Relaxed structures from a DFT study of an O vacancy in amorphous In2O3

They can include metastable forms and reference structures, such as a clean host or a free molecule. Learned potentials proposed many of the starting structures, and made any amorphous part.

A periodic cell (In72O107, charge +2), relaxed in r2SCAN:
179
Lattice="13.4625 0 0 0 13.4625 0 0 0 13.4625" pbc="T T T"
In 5.49 3.22 0.098
O 4.17 8.277 0.054
In 0.743 2.948 0.204
O 7.385 6.961 0.231
O 11.725 6.828 0.263
O 12.521 9.517 0.303
In 6.878 13.34 0.459
O 10.869 1.608 0.642
O 12.637 4.311 0.636
O 2.893 10.638 0.744
In 12.525 0.141 0.848
O 9.751 4.376 0.8
In 5.405 6.666 0.85
O 1.106 7.132 0.759
In 4.973 10.307 0.751
In 8.482 10.654 0.813
O 5.367 1.301 1.009
O 8.161 1.51 1.049
In 10.842 8.362 1.246
O 0.32 11.899 1.188
O 2.386 3.421 1.532
O 6.776 4.129 1.453
O 2.926 0.222 1.602
In 8.268 5.727 1.638
O 3.448 6.246 1.658
In 2.708 8.34 1.799
O 5.737 11.987 1.808
O 13.397 1.887 1.927
In 12.965 6.12 1.868
O 8.356 12.37 1.934
In 9.789 0.355 2.036
In 11.443 3.078 2.035
In 12.821 10.259 2.34
In 2.114 11.774 2.379
O 10.585 10.126 2.537
O 9.682 7.12 2.629
O 4.628 9.179 2.617
In 7.903 2.797 2.7
In 4.736 0.229 2.815
O 6.308 6.429 2.797
O 12.504 8.036 2.838
O 7.733 9.743 2.754
In 1.902 1.748 2.861
O 1.373 9.689 2.866
O 11.551 13.009 2.863
In 2.671 4.903 3.029
O 9.861 2.105 3.308
O 11.797 4.739 3.28
O 8.402 4.76 3.59
O 0.803 5.824 3.581
In 6.346 8.327 3.573
In 7.07 11.646 3.644
O 1.313 13.335 3.653
O 3.637 11.77 3.827
In 9.395 8.831 3.887
O 6.382 0.108 4.014
O 6.319 2.852 3.987
O 2.713 7.796 4.172
In 0.632 7.973 4.209
O 3.581 1.31 4.316
O 1.817 3.373 4.316
In 10.139 5.556 4.331
In 6.356 4.896 4.361
O 12.867 11.145 4.398
In 10.748 11.541 4.394
O 4.188 4.86 4.503
In 12.983 0.013 4.585
O 12.549 2.092 4.645
In 3.877 9.761 4.646
In 13.32 4.069 4.659
O 8.801 12.144 4.749
O 7.897 7.945 5
O 5.92 10.594 5.205
In 2.79 13.005 5.282
O 5.176 8.048 5.371
In 6.54 1.506 5.525
In 10.66 1.888 5.521
O 10.368 9.75 5.456
In 3.743 6.582 5.661
O 11.068 6.653 5.734
In 3.284 2.992 5.828
O 11.244 13.185 5.815
O 10.347 3.976 5.878
O 8.629 1.623 6.106
O 13.321 8.557 6.075
O 2.468 10.313 6.12
In 0.364 10.692 6.304
O 0.932 12.778 6.3
O 6.892 4.499 6.409
In 6.876 8.928 6.539
O 13.346 4.489 6.646
In 8.668 12.864 6.682
O 5.023 2.301 6.809
In 11.155 8.43 6.801
O 6.668 13.454 7.049
O 1.938 1.924 7.06
O 3.916 12.887 7.067
In 8.667 3.715 7.152
O 3.852 4.95 7.164
O 2.657 7.445 7.174
In 5.712 11.586 7.245
In 11.485 5.174 7.384
O 7.725 10.738 7.433
O 11.63 1.795 7.627
In 0.608 7.27 7.691
O 5.024 9.739 7.854
In 0.178 2.696 7.953
In 5.542 4.052 8.03
O 12.668 11.126 8.033
In 11.785 13.115 8.019
In 2.964 9.501 8.054
In 2.004 13.391 8.117
O 9.572 5.341 8.198
O 12.091 7.047 8.243
O 6.936 7.675 8.172
O 9.812 12.467 8.304
In 5.134 0.731 8.406
O 10.057 8.747 8.57
O 1.083 8.968 8.741
O 8.914 2.512 8.837
O 0.157 0.394 8.929
O 1.225 5.711 8.9
In 3.197 6.118 8.897
In 9.15 10.556 9.053
O 2.261 11.408 9.132
O 12.256 3.993 9.152
In 8.241 6.511 9.24
O 7.015 4.756 9.428
O 5.656 2.39 9.48
O 5.641 12.328 9.489
O 3.354 0.719 9.606
O 3.865 7.946 9.637
In 5.828 8.773 9.608
In 10.805 2.582 9.68
In 0.258 10.462 9.835
O 1.214 2.867 9.881
O 4.181 4.611 9.976
In 11.186 7.604 10.061
In 7.521 2.655 10.325
In 3.218 2.716 10.436
O 7.579 9.783 10.414
O 11.337 0.719 10.484
In 0.359 4.765 10.479
In 3.762 12.089 10.481
O 10.147 11.246 10.769
O 6.516 7.213 10.943
In 13.384 0.416 10.952
O 9.383 7.051 10.958
O 12.324 9.067 10.985
O 4.651 10.164 11.048
In 5.865 5.26 11.168
O 12.469 6.209 11.262
In 6.557 11.328 11.413
O 13.202 11.788 11.416
O 10.365 3.627 11.536
O 8.541 1.312 11.583
O 1.986 6.913 11.622
In 3.273 8.585 11.576
In 9.832 13.132 11.611
O 1.445 9.588 11.729
O 2.435 12.797 11.949
O 7.001 3.652 12.097
In 7.98 8.265 12.12
O 1.486 4.214 12.222
O 3.952 2.348 12.326
In 11.422 10.581 12.272
In 0.099 7.89 12.408
O 5.284 12.633 12.499
O 8.101 12.196 12.618
In 11.173 5.145 12.662
O 0.268 1.106 12.807
O 4.684 5.199 12.937
In 1.31 11.296 12.863
In 9.154 2.716 13.027
In 3.737 0.464 13.151
In 2.553 5.696 13.198
O 9.626 9.28 13.211
O 6.772 9.886 13.206
O 10.986 12.428 13.308

A periodic cell (In72O107, charge +2), relaxed in HSE06:
179
Lattice="13.4625 0 0 0 13.4625 0 0 0 13.4625" pbc="T T T"
In 5.476 3.235 0.07
O 4.141 8.278 0.085
In 0.716 2.93 0.207
O 11.755 6.808 0.319
O 7.339 7.014 0.259
O 12.477 9.501 0.3
In 6.899 13.357 0.442
O 9.656 4.451 0.674
O 2.926 10.696 0.736
In 12.522 0.094 0.815
O 10.924 1.608 0.795
O 12.627 4.243 0.794
O 1.097 7.124 0.792
In 4.968 10.282 0.804
In 8.44 10.647 0.803
In 5.377 6.643 0.856
O 5.393 1.316 0.996
O 8.201 1.508 1.046
In 10.827 8.352 1.236
O 0.328 11.87 1.168
O 6.73 4.151 1.445
O 2.361 3.417 1.542
O 2.969 0.212 1.596
In 8.252 5.742 1.599
O 3.433 6.226 1.671
In 2.704 8.303 1.825
O 5.755 11.992 1.79
O 0.028 1.771 1.898
In 12.966 6.105 1.92
O 8.366 12.36 1.921
In 9.768 0.351 2.114
In 11.644 2.884 2.323
In 12.833 10.217 2.329
In 2.118 11.772 2.369
O 10.612 10.103 2.548
In 7.915 2.837 2.644
O 9.671 7.133 2.622
O 4.623 9.169 2.64
In 4.767 0.222 2.794
In 1.958 1.731 2.841
O 6.277 6.427 2.813
O 1.386 9.684 2.839
O 7.716 9.751 2.756
O 12.534 8.028 2.866
O 11.551 12.995 2.851
In 2.667 4.883 3.036
O 11.807 4.733 3.338
O 9.815 2.085 3.36
O 8.4 4.781 3.549
O 0.821 5.817 3.62
In 6.341 8.317 3.58
O 1.327 13.334 3.643
In 7.084 11.645 3.65
O 3.623 11.752 3.825
In 9.387 8.834 3.871
O 6.376 0.086 4.026
O 6.368 2.835 3.969
O 2.707 7.804 4.181
In 0.641 7.984 4.233
O 3.594 1.299 4.291
O 1.813 3.348 4.32
In 6.347 4.867 4.333
In 10.131 5.53 4.33
O 12.455 2.143 4.441
O 12.882 11.14 4.384
In 10.772 11.52 4.403
In 12.986 0.019 4.522
O 4.178 4.862 4.508
In 13.352 4.102 4.699
In 3.879 9.766 4.654
O 8.828 12.141 4.745
O 7.884 7.996 5
O 5.914 10.607 5.217
In 2.803 13.005 5.261
O 5.163 8.062 5.375
O 10.383 9.727 5.432
In 6.572 1.505 5.513
In 10.654 1.88 5.557
In 3.743 6.591 5.662
O 11.04 6.629 5.739
In 3.283 2.965 5.814
O 11.303 13.206 5.774
O 10.328 3.959 5.895
O 13.32 8.567 6.092
O 2.456 10.289 6.119
O 8.634 1.597 6.161
In 0.371 10.718 6.289
O 0.956 12.796 6.271
O 6.903 4.468 6.38
In 6.858 8.953 6.534
O 13.32 4.452 6.671
In 8.634 12.83 6.683
O 5.026 2.302 6.766
In 11.149 8.407 6.782
O 6.651 13.443 7.027
O 1.929 1.944 7.056
O 3.901 12.897 7.051
In 8.665 3.724 7.174
O 3.881 4.979 7.167
O 2.638 7.437 7.172
In 5.688 11.59 7.258
In 11.469 5.172 7.391
O 7.707 10.752 7.438
O 11.662 1.787 7.589
In 0.598 7.306 7.727
O 5.003 9.748 7.866
In 0.19 2.701 7.987
In 5.551 4.044 8
In 2.958 9.496 8.046
O 12.726 11.173 8.03
In 11.796 13.125 8.001
In 1.997 13.402 8.097
O 9.553 5.376 8.171
O 12.084 7.038 8.246
O 6.95 7.733 8.178
O 9.838 12.427 8.246
In 5.128 0.74 8.378
O 10.114 8.791 8.552
O 1.104 8.98 8.769
O 0.17 0.431 8.933
O 8.943 2.591 8.893
O 1.214 5.756 8.931
In 3.189 6.109 8.882
In 9.139 10.543 9.044
O 12.243 3.987 9.144
O 2.258 11.427 9.118
In 8.212 6.516 9.217
O 5.727 2.383 9.409
O 6.979 4.797 9.397
O 5.609 12.339 9.455
O 3.355 0.751 9.571
In 5.807 8.777 9.613
In 10.828 2.574 9.707
O 3.857 7.926 9.654
In 0.269 10.469 9.833
O 1.222 2.934 9.88
O 4.149 4.587 9.961
In 11.176 7.612 10.063
O 11.307 0.663 10.405
In 3.198 2.71 10.434
In 7.524 2.671 10.355
O 7.545 9.803 10.415
In 3.754 12.103 10.447
In 0.324 4.793 10.482
O 10.129 11.223 10.761
In 13.327 0.382 10.939
O 9.335 7.121 10.894
O 6.47 7.224 10.956
O 12.328 9.062 10.986
O 4.624 10.18 11.043
In 5.804 5.277 11.134
O 12.432 6.211 11.296
In 6.525 11.321 11.431
O 13.225 11.776 11.406
O 8.613 1.36 11.601
O 10.595 3.521 11.617
In 3.265 8.588 11.589
In 9.806 13.104 11.57
O 1.968 6.939 11.665
O 1.445 9.592 11.757
O 2.476 12.801 11.945
O 6.883 3.683 12.031
In 7.947 8.262 12.113
O 3.903 2.355 12.333
O 1.376 4.266 12.272
In 11.427 10.576 12.253
In 0.093 7.892 12.432
O 5.345 12.729 12.444
O 8.095 12.197 12.604
O 0.205 1.115 12.765
In 11.244 5.092 12.77
O 4.639 5.216 12.93
In 1.354 11.312 12.851
In 3.771 0.463 13.144
In 9.357 2.642 13.084
In 2.52 5.702 13.212
O 9.586 9.27 13.229
O 6.734 9.907 13.206
O 11.016 12.447 13.225

A periodic cell (In72O107, charge +2), relaxed in r2SCAN:
179
Lattice="13.4625 0 0 0 13.4625 0 0 0 13.4625" pbc="T T T"
O 9.209 4.812 0.004
In 2.349 5.233 0.078
O 11.935 6.806 0.119
O 4.341 8.585 0.096
O 12.636 9.515 0.207
In 5.145 3.309 0.253
O 7.287 7.282 0.301
In 6.989 13.439 0.49
In 4.971 10.579 0.566
In 5.343 6.749 0.729
O 2.796 10.722 0.82
O 5.378 1.254 0.868
In 12.312 13.42 0.873
O 10.93 1.545 1.086
O 11.73 4.156 1.111
In 8.659 10.48 1.077
O 8.275 1.614 1.177
In 10.97 8.305 1.192
O 0.253 11.875 1.236
O 6.662 4.223 1.429
O 3.265 3.608 1.517
In 8.155 5.841 1.535
O 3.437 6.564 1.511
O 2.906 0.313 1.551
O 0.114 2.083 1.788
O 1.094 5.294 1.842
O 5.763 12.095 1.804
O 8.406 12.386 1.763
In 12.631 5.858 1.929
In 2.897 8.56 1.914
O 9.677 7.146 2.362
In 12.88 10.189 2.358
In 2.039 11.984 2.432
In 9.62 0.422 2.513
O 10.647 10.042 2.509
In 2.039 2.078 2.591
In 11.768 2.765 2.731
In 7.744 2.919 2.692
O 6.247 6.52 2.75
O 12.681 7.883 2.701
O 4.621 9.51 2.721
In 4.744 0.337 2.755
O 7.787 9.781 2.906
O 11.512 13.051 2.93
In 2.867 5.211 3.013
O 1.412 9.698 2.958
O 8.44 4.846 3.484
In 6.227 8.412 3.535
O 1.279 0.192 3.625
O 9.801 2.225 3.615
In 7.064 11.749 3.613
O 12.016 4.788 3.719
O 6.525 0.326 3.828
O 2.599 7.347 3.85
O 3.57 12.11 3.884
In 9.387 8.538 3.984
O 3.664 1.591 4.138
O 6.362 3.06 4.15
O 1.898 3.643 4.207
In 0.63 7.942 4.277
O 12.866 11.177 4.35
In 10.745 11.48 4.375
In 6.464 5.131 4.466
In 10.143 5.329 4.492
O 8.87 12.466 4.519
In 12.981 0.001 4.633
O 4.318 5.026 4.563
O 12.534 2.158 4.654
In 3.975 10.177 4.688
In 0.113 4.255 5.031
O 7.656 7.781 4.966
O 10.501 7.155 5.191
O 5.962 10.764 5.202
In 2.708 0.062 5.28
O 4.97 8.243 5.33
In 6.618 1.557 5.52
O 0.825 6.231 5.524
O 10.088 9.867 5.47
In 3.408 3.163 5.716
In 3.574 6.682 5.652
In 10.698 1.894 5.751
O 11.22 13.151 5.839
O 13.086 8.728 5.966
O 2.35 10.055 5.96
O 10.363 4.024 6.149
O 8.638 1.677 6.301
In 0.303 10.686 6.317
O 0.944 12.714 6.259
O 6.954 4.591 6.52
In 6.758 8.783 6.563
In 8.713 12.896 6.584
In 11.07 8.461 6.674
O 2.055 1.742 6.768
O 5.058 2.276 6.787
O 6.678 13.372 6.944
O 13.331 4.143 7.017
O 3.914 12.801 6.977
O 3.76 4.852 7.13
In 5.74 11.503 7.308
In 8.626 3.747 7.417
In 0.594 7.157 7.439
O 2.807 7.433 7.387
O 7.659 10.57 7.393
O 11.697 1.68 7.654
In 11.535 4.87 7.781
O 12.013 6.92 7.939
In 2.883 9.513 7.923
O 4.946 9.646 7.909
In 0.295 2.388 8.049
In 5.519 4.004 8.037
O 12.661 11.21 8.096
In 2.057 13.177 8.077
O 6.837 7.561 8.216
In 11.707 13.086 8.174
In 5.142 0.644 8.322
O 9.703 12.396 8.264
O 9.621 5.386 8.429
O 0.919 9.012 8.394
O 10.033 8.744 8.483
In 3.095 5.938 8.893
O 0.313 0.394 8.982
In 9.045 10.504 9.006
O 8.971 2.564 9.074
O 2.253 11.285 9.112
O 1.102 6.055 9.192
O 12.216 3.705 9.392
In 8.147 6.462 9.382
O 5.691 2.236 9.473
O 7.005 4.659 9.451
O 5.6 12.235 9.464
O 3.375 0.546 9.568
O 1.475 3.042 9.698
In 5.702 8.61 9.678
O 4.199 4.451 9.845
In 11.177 7.576 9.803
In 0.239 10.339 9.788
In 10.773 2.397 10.12
O 4.026 7.345 10.149
O 11.395 0.4 10.337
In 3.389 2.542 10.328
O 7.495 9.7 10.393
In 7.473 2.647 10.52
In 0.287 4.667 10.471
In 3.695 11.939 10.543
O 9.89 11.175 10.806
O 12.223 9.047 10.854
In 0.071 0.148 11.001
O 12.35 6.249 11.025
O 6.713 7.094 10.955
O 4.578 9.987 10.964
In 5.682 5.265 11.137
O 9.529 6.991 11.054
In 6.549 11.362 11.312
O 13.12 11.601 11.424
O 1.45 9.526 11.549
O 9.156 1.75 11.611
In 9.758 13.124 11.572
In 3.225 8.411 11.757
O 2.152 12.775 11.884
O 11.293 3.457 11.991
O 6.516 3.563 12.065
In 7.997 8.373 12.124
O 7.708 12.907 12.091
In 11.325 10.524 12.184
O 3.714 2.308 12.323
In 10.778 5.537 12.309
In 13.383 7.867 12.256
O 0.928 4.208 12.396
O 4.884 12.259 12.476
O 1.786 7.064 12.614
O 13.26 1.026 12.771
O 4.479 5.306 12.871
In 1.201 11.115 12.896
In 3.619 0.414 13.074
O 9.708 9.254 13.204
O 6.981 10.205 13.195
O 10.824 12.308 13.25
In 9.668 2.782 13.374
In 13.037 3.003 13.365

A periodic cell (In72O107, charge +2), relaxed in HSE06:
179
Lattice="13.4625 0 0 0 13.4625 0 0 0 13.4625" pbc="T T T"
O 9.243 4.803 0.032
In 2.345 5.251 0.083
O 11.912 6.818 0.128
O 4.305 8.601 0.121
O 12.588 9.509 0.221
In 5.165 3.317 0.256
O 7.268 7.259 0.288
In 6.994 13.432 0.502
In 4.949 10.591 0.579
In 5.329 6.774 0.739
In 12.337 13.422 0.847
O 5.396 1.256 0.873
O 2.801 10.76 0.851
O 10.956 1.554 1.049
O 8.294 1.605 1.15
O 11.778 4.156 1.092
In 8.584 10.46 1.081
In 10.942 8.318 1.191
O 0.263 11.866 1.226
O 6.689 4.207 1.445
O 2.928 0.331 1.548
O 3.263 3.624 1.518
In 8.15 5.844 1.533
O 3.441 6.579 1.54
O 0.135 2.099 1.776
O 1.101 5.333 1.832
O 5.769 12.093 1.811
O 8.418 12.379 1.762
In 12.634 5.861 1.92
In 2.903 8.552 1.967
In 12.885 10.171 2.347
In 9.656 0.418 2.437
O 9.631 7.192 2.35
In 2.041 12.018 2.422
O 10.666 10.036 2.528
In 2.05 2.094 2.586
In 11.775 2.77 2.702
In 7.819 2.922 2.676
O 12.661 7.861 2.711
In 4.748 0.341 2.758
O 6.251 6.52 2.766
O 4.613 9.49 2.772
O 7.763 9.795 2.913
O 11.519 13.05 2.893
In 2.851 5.213 3.021
O 1.391 9.639 2.956
O 8.456 4.856 3.488
O 1.283 0.206 3.612
O 9.804 2.202 3.562
In 6.237 8.402 3.564
In 7.064 11.741 3.641
O 11.996 4.776 3.696
O 6.47 0.27 3.888
O 2.568 7.288 3.914
O 3.543 12.109 3.89
In 9.408 8.556 3.993
O 3.646 1.598 4.126
O 6.419 2.998 4.112
O 1.883 3.662 4.219
In 0.593 7.908 4.291
O 12.877 11.192 4.316
In 6.448 5.049 4.417
In 10.751 11.489 4.363
In 10.151 5.334 4.505
In 12.982 0.015 4.59
O 12.508 2.151 4.62
O 4.323 5.008 4.555
O 8.863 12.42 4.557
In 3.988 10.201 4.718
In 0.082 4.25 5.025
O 7.682 7.878 4.988
O 10.502 7.157 5.195
O 5.95 10.782 5.243
In 2.71 0.077 5.277
O 4.989 8.252 5.352
In 6.624 1.54 5.529
O 0.659 6.23 5.541
O 10.152 9.864 5.46
In 10.706 1.876 5.747
In 3.391 3.161 5.722
In 3.643 6.679 5.657
O 11.257 13.149 5.798
O 13.128 8.759 6.009
O 2.366 10.088 5.99
O 10.359 4.006 6.135
O 0.958 12.742 6.239
O 8.653 1.647 6.289
In 0.32 10.73 6.254
O 6.943 4.541 6.488
In 6.767 8.815 6.584
In 8.691 12.879 6.596
In 11.096 8.458 6.673
O 2.051 1.759 6.769
O 5.049 2.268 6.758
O 13.268 4.083 6.993
O 3.908 12.82 6.984
O 6.677 13.374 6.979
O 3.79 4.855 7.129
In 5.727 11.512 7.344
In 8.628 3.756 7.385
O 2.799 7.41 7.356
O 7.647 10.59 7.434
In 0.592 7.152 7.456
O 11.707 1.643 7.641
In 11.517 4.883 7.774
In 2.872 9.492 7.931
O 4.929 9.655 7.935
In 0.282 2.372 8.041
In 5.519 3.979 8.028
O 12.011 6.92 7.959
O 12.737 11.209 8.076
In 11.729 13.061 8.139
In 2.059 13.168 8.077
O 6.863 7.609 8.237
O 9.744 12.362 8.221
In 5.13 0.658 8.323
O 9.585 5.424 8.352
O 10.095 8.79 8.486
O 0.99 8.909 8.547
In 3.105 5.94 8.883
O 0.315 0.376 8.975
In 9.056 10.502 9.017
O 8.976 2.637 9.076
O 1.112 5.949 9.125
O 2.261 11.287 9.112
O 5.747 2.243 9.421
O 12.17 3.733 9.388
O 6.962 4.691 9.445
In 8.135 6.453 9.379
O 5.581 12.244 9.485
O 3.375 0.577 9.553
O 1.395 2.984 9.741
In 5.699 8.614 9.693
O 4.162 4.423 9.849
In 11.184 7.594 9.816
In 0.26 10.333 9.793
In 10.763 2.4 10.109
O 4.024 7.332 10.159
O 11.378 0.412 10.324
In 3.315 2.545 10.35
O 7.494 9.709 10.419
In 7.469 2.688 10.504
In 0.261 4.661 10.467
In 3.696 11.936 10.539
O 9.906 11.188 10.801
O 12.228 9.056 10.875
In 0.023 0.15 10.981
O 12.354 6.262 11.037
O 9.531 6.98 11.036
O 6.705 7.089 10.954
O 4.563 9.978 10.967
In 5.644 5.272 11.129
In 6.537 11.355 11.331
O 13.145 11.603 11.416
O 9.138 1.749 11.588
O 1.454 9.538 11.602
In 9.752 13.127 11.565
In 3.215 8.411 11.763
O 2.189 12.781 11.882
O 11.287 3.458 11.982
O 6.505 3.587 12.049
In 7.984 8.358 12.123
O 7.722 12.868 12.124
In 11.329 10.538 12.187
O 3.746 2.294 12.315
In 10.789 5.536 12.316
In 13.374 7.882 12.28
O 0.936 4.216 12.387
O 4.887 12.252 12.483
O 1.773 7.061 12.598
O 13.284 1.029 12.754
O 4.481 5.318 12.892
In 1.242 11.153 12.892
In 3.645 0.414 13.077
O 9.669 9.275 13.215
O 6.936 10.186 13.206
O 10.864 12.345 13.208
In 9.677 2.775 13.341
In 13.058 3.001 13.351

A periodic cell (In72O107), relaxed in r2SCAN:
179
Lattice="13.4625 0 0 0 13.4625 0 0 0 13.4625" pbc="T T T"
In 5.197 3.292 0.065
O 11.759 6.885 0.238
O 7.292 7.004 0.17
In 0.631 2.927 0.265
O 12.457 9.541 0.27
In 7.104 0.152 0.453
O 9.514 4.651 0.649
In 4.863 10.427 0.563
O 1.08 7.264 0.694
O 2.8 10.784 0.662
In 8.325 10.751 0.747
O 5.353 1.235 0.821
O 12.48 4.239 0.824
In 5.329 6.736 0.79
In 12.29 0.102 0.902
O 10.795 1.65 1.07
In 10.762 8.399 1.202
O 0.188 11.906 1.185
O 2.904 0.225 1.543
O 8.084 1.794 1.462
O 2.524 3.323 1.474
O 6.301 4.236 1.566
O 3.423 6.322 1.629
O 5.831 12.014 1.641
In 8.114 5.824 1.672
In 2.659 8.385 1.745
In 12.934 6.102 1.839
O 8.431 12.534 1.826
O 0.04 1.793 1.96
In 2.003 11.856 2.332
In 12.871 10.135 2.379
O 9.648 7.135 2.486
O 4.573 9.283 2.465
In 9.577 0.614 2.629
In 11.745 2.914 2.562
In 4.726 0.118 2.687
O 6.301 6.684 2.703
O 7.832 9.881 2.697
O 10.704 10.016 2.67
In 1.968 1.768 2.881
In 2.903 4.805 2.941
O 12.648 7.989 2.89
O 1.459 9.792 2.867
In 7.198 2.992 3
O 11.461 13.116 2.953
O 0.993 5.702 3.192
O 11.9 4.838 3.516
In 6.338 8.59 3.477
In 7.135 11.695 3.548
O 9.969 2.355 3.705
O 8.181 4.887 3.674
O 3.631 11.855 3.723
O 1.328 13.377 3.687
O 6.315 0.075 3.978
O 2.794 7.918 4.15
In 9.621 8.584 4.054
O 3.669 1.319 4.248
O 1.926 3.389 4.339
In 0.688 7.737 4.317
In 10.749 11.534 4.349
In 10.081 5.378 4.39
In 3.709 9.848 4.428
O 12.871 11.235 4.356
O 4.336 4.837 4.475
In 12.962 0.082 4.58
O 12.624 2.204 4.573
O 8.869 12.487 4.556
In 6.415 5.681 4.711
In 0.162 4.415 4.822
O 7.83 7.889 4.862
O 5.838 10.262 4.971
O 10.627 7.11 5.315
In 2.838 13.053 5.257
In 6.665 1.611 5.393
O 5.367 7.397 5.406
O 10.248 9.921 5.564
In 10.806 2.043 5.71
O 1.164 6.213 5.737
In 3.456 6.488 5.665
In 3.35 2.991 5.842
O 11.261 13.241 5.886
O 2.414 10.367 6.015
O 10.304 4.116 6.103
O 13.258 8.704 6.076
In 0.298 10.77 6.237
O 8.68 1.711 6.282
O 0.959 12.817 6.283
O 6.928 4.46 6.447
In 6.793 8.712 6.489
In 8.772 13.006 6.592
O 5.12 2.229 6.743
O 13.139 4.068 6.759
In 11.184 8.494 6.773
O 6.705 13.353 6.877
O 3.969 12.759 7.023
O 2.05 1.876 7.13
O 3.778 4.793 7.117
O 7.681 10.546 7.301
In 5.788 11.471 7.277
In 8.634 3.696 7.39
O 2.949 7.522 7.417
In 0.698 7.236 7.547
In 11.553 4.988 7.686
O 11.577 1.788 7.762
O 5.003 9.598 7.784
In 2.92 9.621 7.916
In 5.53 3.966 8.026
In 0.247 2.566 8.115
O 12.104 6.976 8.084
O 12.683 11.158 8.051
In 11.729 13.107 8.132
In 2.018 13.34 8.083
O 7.01 7.559 8.166
In 5.223 0.636 8.299
O 9.74 12.4 8.252
O 9.648 5.26 8.472
O 10.125 8.753 8.56
O 1.158 5.642 8.837
O 1.154 8.879 8.764
In 3.15 5.964 8.869
O 0.186 0.416 8.961
In 9.073 10.497 8.972
O 8.88 2.464 9.094
O 2.216 11.384 9.071
O 12.303 3.881 9.376
O 6.972 4.695 9.422
In 8.236 6.438 9.399
O 5.657 12.225 9.431
O 3.433 0.573 9.537
O 5.719 2.238 9.461
In 5.802 8.591 9.562
O 4.154 4.394 9.841
In 0.232 10.374 9.807
In 10.806 2.524 9.86
O 1.281 2.854 9.985
In 11.213 7.539 9.973
O 4.263 7.194 10.122
In 3.298 2.538 10.32
O 7.52 9.732 10.33
O 11.295 0.57 10.436
In 7.45 2.709 10.546
In 3.685 12.007 10.47
In 0.417 4.812 10.555
O 4.491 9.958 10.717
O 9.969 11.236 10.749
O 6.766 7.131 10.884
O 12.261 9.058 10.931
In 13.445 0.336 11.007
O 9.495 7.051 11.042
In 5.624 5.402 11.058
O 12.381 6.178 11.235
In 6.478 11.255 11.309
O 13.104 11.721 11.357
O 1.765 6.861 11.518
In 3.167 8.458 11.464
In 9.717 13.137 11.602
O 10.434 3.468 11.733
O 1.405 9.589 11.679
O 2.159 12.889 11.825
O 8.402 1.354 12.003
O 6.642 3.78 12.082
In 8.02 8.273 12.119
In 11.331 10.582 12.203
O 3.78 2.268 12.294
O 4.864 12.238 12.327
O 1.289 4.298 12.392
In 13.446 7.907 12.393
O 7.902 12.244 12.542
In 11.075 5.187 12.703
O 13.402 1.166 12.83
O 4.483 5.309 12.85
In 1.175 11.285 12.84
In 3.651 0.364 13.069
O 6.692 9.878 13.088
In 2.426 5.8 13.207
O 9.563 9.383 13.212
O 10.897 12.42 13.212
In 9.32 2.707 13.388
O 4.054 8.349 13.417
